Relaxed point defects in MgHg2CdSe4 (I-42m)

Each is one defect in a periodic cell, named by the atoms that it adds and removes. Nearby atoms may have rearranged, and its site needn't be the most stable one. Unless it was free, the lattice is the bulk crystal's, which may come from another functional.

One interstitial C atom (CCd6Hg12Mg6Se24, charge +3, atomic moments summing to 0.6 μB), loosely relaxed in r2SCAN+rVV10:
49
Lattice="3.0485 -9.1456 -6.0374 3.0485 9.1456 -6.0374 9.1456 -3.0485 6.0374" pbc="T T T"
Hg 6.101 -2.911 -9.096
Hg 6.165 3.037 -8.998
Se 7.745 -1.552 -7.557
Se 4.603 1.585 -7.464
Se 4.577 -4.335 -7.408
Cd 5.747 5.765 -6.451
Cd 6.128 -0.072 -6.107
Cd 6.099 -5.98 -6.015
Mg 9.154 -3.018 -6.026
Mg 3.088 3.012 -6.003
Mg 9.076 3.102 -5.977
Mg 3.371 8.802 -5.674
Se 4.543 -1.597 -4.666
Se 4.576 -7.597 -4.609
Se 7.706 -4.519 -4.588
Se 10.683 -1.551 -4.646
Se 7.641 1.516 -4.636
Se 13.622 -4.421 -4.486
Se 4.497 4.559 -4.535
Hg 6.139 -3.003 -3.129
Hg 3.149 -0.088 -3.084
Hg 9.117 -0.063 -3.13
Hg 6.049 2.891 -3.145
Hg 12.162 2.868 -3.133
Hg 9.083 -6.044 -2.962
Hg 6.108 -8.955 -2.923
Hg 12.031 -2.847 -2.818
Hg 9.076 5.57 -2.769
Se 10.475 -10.419 -1.974
Se 1.408 -1.477 -1.58
Se 4.691 -4.547 -1.495
Se 7.533 -1.43 -1.526
Se 10.721 1.348 -1.494
Se 4.451 1.563 -1.514
Se 7.566 -7.469 -1.352
Se 10.598 -4.53 -1.424
Se 7.413 4.335 -1.28
Mg 6.02 0.102 -0.235
Cd 9.522 3.211 -0.242
Cd 9.132 -9.093 -0.029
Mg 12.043 -6.026 0.011
Cd 8.957 -2.998 -0.023
Se 10.764 -7.671 1.44
Se 10.73 -1.617 1.359
Se 7.576 -4.63 1.501
Se 5.058 -1.234 1.811
Se 7.383 1.099 1.775
C 6.653 -0.489 2.503
Hg 9.873 0.021 3.058

One interstitial Co atom (Cd6CoHg12Mg6Se24, charge +3, atomic moments summing to 3.5 μB), relaxed in r2SCAN+rVV10:
49
Lattice="3.0485 -9.1456 -6.0374 3.0485 9.1456 -6.0374 9.1456 -3.0485 6.0374" pbc="T T T"
Hg 6.167 -3.015 -9.088
Hg 9.076 -0.037 -9.139
Hg 6.19 3.026 -8.927
Se 4.619 -4.452 -7.458
Se 7.664 -1.546 -7.495
Se 4.55 1.564 -7.474
Mg 9.162 -3.018 -6.081
Cd 6.118 0.004 -6.071
Cd 6.076 6.091 -6.054
Cd 6.08 -6.111 -6.017
Cd 12.203 -0.018 -6.024
Mg 3.112 3.036 -6.022
Se 4.511 -7.625 -4.584
Se 7.742 -4.573 -4.623
Se 13.793 -4.521 -4.565
Se 10.682 -1.623 -4.592
Se 4.5 -1.505 -4.607
Se 7.621 1.602 -4.622
Se 4.539 4.55 -4.602
Hg 5.931 -3.252 -3.293
Hg 9.151 -0.002 -3.306
Hg 6.107 3.104 -3.062
Hg 12.282 -3.028 -3.018
Hg 9.039 6.152 -3.043
Hg 8.975 -5.924 -2.752
Hg 3.204 -0.235 -2.722
Se 10.649 -10.751 -1.468
Se 7.581 -7.689 -1.495
Se 10.789 -4.604 -1.456
Se 4.606 1.561 -1.492
Se 7.565 4.621 -1.483
Se 4.684 -4.556 -1.42
Se 1.376 -1.538 -1.432
Se 7.706 -1.389 -1.388
Se 10.577 1.389 -1.394
Mg 6.136 -6.164 -0.054
Mg 12.169 -12.15 0.019
Mg 12.168 -6.146 0.038
Cd 9.134 -3.213 0.015
Mg 6.015 0.042 -0.016
Co 9.137 0.01 0.005
Cd 9.154 3.211 0.003
Se 4.576 -1.476 1.394
Se 10.555 -1.395 1.41
Se 7.713 1.406 1.403
Se 10.751 -7.689 1.495
Se 7.48 -4.619 1.466
Hg 9.3 -5.954 2.722
Hg 9.165 0.033 3.349

One interstitial Co atom (Cd6CoHg12Mg6Se24, charge +1, atomic moments summing to 1.9 μB), loosely relaxed in r2SCAN+rVV10:
49
Lattice="3.0485 -9.1456 -6.0374 3.0485 9.1456 -6.0374 9.1456 -3.0485 6.0374" pbc="T T T"
Hg 6.132 -3.039 -9.082
Hg 9.12 0 -9.02
Hg 6.148 3.026 -8.997
Se 7.637 -1.547 -7.472
Se 4.594 -4.484 -7.444
Se 4.537 1.603 -7.443
Cd 6.105 -6.101 -6.005
Mg 3.038 -3.06 -6.011
Mg 9.143 -3.018 -6.043
Mg 15.209 -3.031 -5.998
Cd 6.091 0.016 -6.029
Cd 12.142 -0.002 -6.014
Mg 3.047 3.072 -6
Se 4.536 -7.655 -4.575
Se 7.742 -4.586 -4.597
Se 4.511 -1.531 -4.584
Se 7.661 1.581 -4.596
Se 4.551 4.556 -4.591
Se 13.753 -4.501 -4.522
Se 10.623 -1.571 -4.543
Hg 6.046 -3.171 -3.175
Hg 9.264 -6.161 -3.068
Hg 9.16 0.049 -3.086
Hg 12.224 -2.997 -2.957
Hg 3.071 -0.026 -2.959
Hg 6.119 3.088 -3.036
Se 7.63 -7.582 -1.504
Se 10.742 -4.637 -1.468
Se 1.427 -1.463 -1.459
Se 4.6 1.538 -1.489
Se 7.571 4.649 -1.465
Se 10.628 -10.749 -1.416
Se 4.627 -4.574 -1.438
Se 7.537 -1.533 -1.439
Se 10.725 1.55 -1.399
Co 9.133 -0.135 -0.28
Mg 6.112 -6.128 -0.055
Cd 9.125 -3.191 -0.001
Cd 3.023 -3.016 -0.026
Mg 6.029 0.014 -0.023
Cd 9.153 3.177 0.006
Se 4.562 -1.456 1.436
Se 10.587 -1.44 1.415
Se 7.734 1.346 1.369
Se 10.734 -7.652 1.457
Se 7.523 -4.645 1.472
Hg 9.254 -6.043 2.878
Hg 6.041 -3.013 2.964
Hg 9.185 -0.042 3.289

One interstitial Co atom (Cd6CoHg12Mg6Se24, charge -1), loosely relaxed in r2SCAN+rVV10:
49
Lattice="3.0485 -9.1456 -6.0374 3.0485 9.1456 -6.0374 9.1456 -3.0485 6.0374" pbc="T T T"
Mg 6.21 0.039 -11.887
Hg 8.985 -0.161 -8.71
Se 7.416 -1.852 -7.615
Se 4.728 1.583 -7.607
Se 4.328 -4.72 -7.127
Mg 3.374 3.193 -6.209
Mg 9.103 -2.972 -6.087
Cd 6.176 -0.107 -6.122
Cd 6.283 -5.93 -5.94
Mg 3.098 -2.932 -5.886
Cd 12.191 0.129 -5.876
Se 7.729 1.543 -4.685
Se 10.626 -1.551 -4.554
Se 4.635 4.713 -4.63
Se 4.804 -7.672 -4.528
Se 4.524 -1.376 -4.467
Se 7.89 -4.522 -4.44
Se 13.936 -4.55 -4.405
Hg 2.021 4.955 -3.579
Hg 3.211 -6.096 -3.189
Hg 6.072 -3.081 -3.188
Hg 6.135 3.075 -3.21
Hg 9.451 -6.303 -2.961
Hg 12.265 -3.018 -3.03
Hg 9.067 -0.056 -3.021
Hg 2.895 0.28 -2.96
Hg 12.125 3.023 -2.757
Se 7.527 4.754 -1.623
Se 7.645 -7.586 -1.473
Se 4.659 -4.56 -1.469
Se 7.52 -1.514 -1.451
Se 4.64 1.644 -1.521
Se 10.785 -4.595 -1.438
Se 1.509 -1.382 -1.42
Se 10.54 1.427 -1.284
Se 10.488 -10.915 -1.114
Cd 9.135 -3.054 -0.053
Mg 6.12 0.123 -0.101
Cd 9.274 3.573 -0.111
Mg 6.179 -6.038 -0.034
Cd 3.208 -2.891 -0.005
Se 10.979 -1.484 1.025
Co 9.643 0.426 1.052
Se 7.705 1.751 1.061
Se 7.657 -4.6 1.517
Se 4.639 -1.229 1.473
Se 10.69 -7.46 1.61
Hg 6.062 -2.94 2.838
Hg 8.753 -0.478 3.128

One interstitial Co atom (Cd6CoHg12Mg6Se24, charge -3, atomic moments summing to 1.7 μB), loosely relaxed in r2SCAN+rVV10:
49
Lattice="3.0485 -9.1456 -6.0374 3.0485 9.1456 -6.0374 9.1456 -3.0485 6.0374" pbc="T T T"
Hg 8.859 -0.218 -8.793
Se 7.493 -1.966 -7.522
Se 4.727 1.592 -7.494
Se 4.37 -4.743 -6.943
Mg 9.258 -3.07 -6.068
Cd 6.192 -0.172 -6.127
Mg 3.375 3.181 -6.014
Mg 3.225 -8.926 -5.923
Cd 6.41 -5.902 -5.911
Mg 3.079 -2.986 -5.789
Cd 12.26 0.133 -5.838
Se 7.739 1.52 -4.712
Se 10.703 -1.586 -4.551
Se 4.788 4.703 -4.564
Se 4.838 -7.582 -4.471
Se 4.455 -1.302 -4.466
Se 7.971 -4.493 -4.375
Se 14.129 -4.301 -4.351
Hg 1.989 4.963 -3.574
Hg 6.018 -3.068 -3.348
Hg 3.095 -6.072 -3.188
Hg 9.021 -0.144 -3.099
Hg 6.259 3.085 -3.106
Hg 9.377 -6.521 -2.96
Hg 12.295 -3.034 -2.957
Hg 2.684 0.404 -3.021
Hg 11.897 3.184 -2.639
Se 4.588 1.626 -1.583
Se 10.823 -4.752 -1.503
Se 4.694 -4.56 -1.54
Se 7.473 -1.564 -1.505
Se 7.788 4.61 -1.467
Se 7.582 -7.685 -1.418
Se 1.519 -1.36 -1.396
Se 10.598 1.221 -1.344
Se 10.552 -10.792 -1.228
Cd 9.119 -3.201 -0.238
Mg 6.049 0.067 -0.184
Mg 6.159 -6.041 -0.06
Cd 3.229 -2.938 -0.054
Cd 9.629 3.402 0.107
Se 10.759 -1.49 0.92
Co 9.557 0.68 0.871
Se 7.469 1.866 0.852
Se 7.594 -4.55 1.448
Se 4.608 -1.235 1.451
Se 10.581 -7.386 1.726
Hg 5.97 -2.947 2.872
Hg 8.743 -0.186 3.05

One interstitial Co atom (Cd6CoHg12Mg6Se24, charge -2, atomic moments summing to 1 μB), loosely relaxed in r2SCAN+rVV10:
49
Lattice="3.0485 -9.1456 -6.0374 3.0485 9.1456 -6.0374 9.1456 -3.0485 6.0374" pbc="T T T"
Mg 6.201 0.034 -11.884
Hg 8.995 -0.162 -8.739
Se 7.347 -1.759 -7.591
Se 4.633 1.692 -7.551
Se 4.243 -4.796 -7.139
Mg 9.044 -2.872 -6.076
Cd 6.122 0.007 -6.096
Mg 3.296 3.3 -6.087
Cd 6.27 -5.909 -5.984
Mg 3.138 -2.919 -5.92
Cd 12.218 0.097 -5.9
Se 7.748 1.566 -4.66
Se 4.824 -7.683 -4.556
Se 4.718 4.794 -4.638
Se 7.93 -4.55 -4.491
Se 10.604 -1.5 -4.535
Se 4.551 -1.392 -4.461
Se 13.86 -4.487 -4.406
Hg 2.06 5.027 -3.577
Hg 6.14 -3.106 -3.209
Hg 6.077 3.06 -3.236
Hg 3.23 -6.158 -3.149
Hg 9.459 -6.405 -3.009
Hg 12.223 -2.987 -2.97
Hg 9.122 0.014 -2.955
Hg 2.867 0.185 -2.913
Hg 12.185 2.809 -2.781
Se 7.41 4.845 -1.646
Se 7.643 -7.592 -1.457
Se 4.702 -4.564 -1.493
Se 10.762 -4.645 -1.463
Se 4.632 1.621 -1.529
Se 7.554 -1.532 -1.438
Se 1.467 -1.45 -1.397
Se 10.442 1.526 -1.164
Se 10.475 -10.959 -1.139
Mg 6.156 0.135 -0.12
Cd 9.139 3.742 -0.104
Mg 6.194 -6.024 -0.017
Cd 9.132 -3.114 -0.031
Cd 3.284 -2.862 -0.031
Se 11.04 -1.603 1.006
Co 9.747 0.371 1
Se 7.761 1.73 1.04
Se 10.773 -7.504 1.548
Se 4.685 -1.193 1.475
Se 7.691 -4.658 1.56
Hg 6.071 -2.993 2.784
Hg 8.773 -0.57 3.063

One interstitial Co atom (Cd6CoHg12Mg6Se24, atomic moments summing to 1.3 μB), relaxed in r2SCAN+rVV10:
49
Lattice="3.0485 -9.1456 -6.0374 3.0485 9.1456 -6.0374 9.1456 -3.0485 6.0374" pbc="T T T"
Hg 8.999 -0.155 -8.793
Se 7.422 -1.842 -7.664
Se 4.71 1.502 -7.595
Se 4.485 -4.59 -7.197
Mg 3.335 3.039 -6.188
Mg 9.08 -2.957 -6.108
Cd 6.21 -0.131 -6.11
Mg 3.135 -9.089 -5.956
Cd 6.258 -6.064 -5.924
Mg 3.037 -2.965 -5.889
Cd 12.193 0.065 -5.943
Se 7.73 1.519 -4.66
Se 4.675 4.588 -4.701
Se 13.804 -4.478 -4.564
Se 10.621 -1.559 -4.586
Se 4.702 -7.68 -4.537
Se 7.805 -4.505 -4.508
Se 4.526 -1.435 -4.518
Hg 2.389 5.336 -3.503
Hg 6.157 3.024 -3.158
Hg 3.182 -6.085 -3.099
Hg 6.053 -3.082 -3.119
Hg 12.212 -3.019 -3.026
Hg 9.112 -0.049 -3.018
Hg 2.989 0.154 -2.979
Hg 9.233 -6.134 -2.91
Hg 12.159 2.999 -2.827
Se 7.506 4.748 -1.613
Se 7.597 -7.615 -1.462
Se 7.544 -1.529 -1.475
Se 4.654 1.586 -1.506
Se 4.641 -4.574 -1.441
Se 10.771 -4.585 -1.421
Se 1.497 -1.416 -1.449
Se 10.584 -10.817 -1.328
Se 10.598 1.423 -1.276
Mg 6.12 0.053 -0.095
Cd 9.1 3.427 -0.096
Mg 6.16 -6.061 -0.018
Cd 9.14 -3.045 -0.031
Cd 3.172 -2.888 -0.019
Co 9.764 0.725 1.06
Se 10.832 -1.414 1.241
Se 7.612 1.635 1.293
Se 7.665 -4.633 1.492
Se 4.634 -1.289 1.471
Se 10.686 -7.542 1.567
Hg 6.081 -3.004 2.819
Hg 9.017 -0.127 3.338

One interstitial Co atom (Cd6CoHg12Mg6Se24, charge +2, atomic moments summing to 2.7 μB), relaxed in r2SCAN+rVV10:
49
Lattice="3.0485 -9.1456 -6.0374 3.0485 9.1456 -6.0374 9.1456 -3.0485 6.0374" pbc="T T T"
Hg 6.131 -3.034 -9.056
Hg 9.079 -0.039 -9.104
Hg 6.161 3.058 -8.946
Se 7.641 -1.546 -7.477
Se 4.533 1.581 -7.483
Se 4.585 -4.465 -7.428
Mg 9.151 -3.021 -6.068
Cd 6.093 0.025 -6.062
Cd 6.071 -6.096 -5.986
Mg 3.02 -3.069 -5.979
Mg 15.205 -3.005 -6.008
Cd 12.19 -0.003 -6.018
Mg 3.085 3.048 -6.021
Cd 6.067 6.103 -6.041
Se 4.503 -7.63 -4.564
Se 7.72 -4.549 -4.594
Se 13.778 -4.526 -4.557
Se 10.649 -1.591 -4.593
Se 4.5 -1.492 -4.583
Se 7.618 1.6 -4.615
Se 4.523 4.558 -4.591
Hg 6.006 -3.138 -3.198
Hg 9.126 0.005 -3.214
Hg 6.095 3.099 -3.055
Hg 12.256 -3.006 -3.042
Hg 9.01 -5.945 -2.783
Hg 3.146 -0.159 -2.772
Se 7.567 -7.656 -1.479
Se 10.785 -4.591 -1.451
Se 4.59 1.569 -1.471
Se 7.557 4.635 -1.483
Se 10.65 -10.73 -1.448
Se 4.661 -4.539 -1.43
Se 1.381 -1.515 -1.426
Se 7.647 -1.425 -1.395
Se 10.612 1.436 -1.401
Mg 6.102 -6.135 -0.046
Cd 9.144 -3.178 0.027
Mg 6.02 0.044 -0.009
Co 9.132 0.016 0.028
Cd 9.128 3.193 0.009
Se 4.57 -1.467 1.415
Se 10.602 -1.417 1.439
Se 7.653 1.442 1.425
Se 10.719 -7.648 1.501
Se 7.49 -4.615 1.463
Hg 9.213 -6.004 2.833
Hg 6.018 -2.992 2.998
Hg 9.151 0.042 3.28

One interstitial Co atom (Cd6CoHg12Mg6Se24, charge +4, atomic moments summing to 2.7 μB), loosely relaxed in r2SCAN+rVV10:
49
Lattice="3.0485 -9.1456 -6.0374 3.0485 9.1456 -6.0374 9.1456 -3.0485 6.0374" pbc="T T T"
Hg 6.19 -3.016 -9.089
Hg 9.052 -0.035 -9.125
Hg 6.169 3.041 -8.872
Se 7.657 -1.541 -7.474
Se 4.515 1.565 -7.484
Se 4.647 -4.41 -7.412
Mg 9.157 -3.035 -6.064
Cd 6.093 0.023 -6.077
Cd 6.065 -6.11 -5.968
Mg 3.029 -3.059 -5.955
Mg 15.189 -3.001 -5.998
Cd 12.209 0.006 -6.01
Mg 3.078 3.055 -6.036
Cd 6.065 6.085 -6.046
Se 4.48 -7.615 -4.555
Se 7.749 -4.588 -4.596
Se 10.688 -1.62 -4.604
Se 4.489 -1.451 -4.573
Se 7.588 1.631 -4.639
Se 4.537 4.537 -4.598
Se 13.776 -4.542 -4.548
Hg 9.098 -0.021 -3.369
Hg 5.916 -3.245 -3.349
Hg 9.006 6.154 -3.062
Hg 12.257 -3.04 -3.018
Hg 6.077 3.077 -3.029
Hg 8.949 -5.889 -2.671
Hg 3.188 -0.236 -2.654
Se 10.614 -10.758 -1.465
Se 7.56 -7.69 -1.476
Se 4.585 1.571 -1.451
Se 7.554 4.624 -1.497
Se 10.781 -4.581 -1.421
Se 4.684 -4.522 -1.439
Se 1.349 -1.545 -1.41
Se 7.695 -1.368 -1.407
Se 10.551 1.411 -1.446
Mg 6.119 -6.133 -0.053
Cd 9.132 -3.16 0.029
Co 9.142 0.028 -0.027
Mg 6.034 0.079 0.029
Cd 9.141 3.216 -0.01
Se 4.55 -1.453 1.396
Se 10.522 -1.355 1.432
Se 7.764 1.417 1.426
Se 10.751 -7.671 1.512
Se 7.482 -4.584 1.455
Hg 9.29 -5.926 2.713
Hg 9.17 0.057 3.489
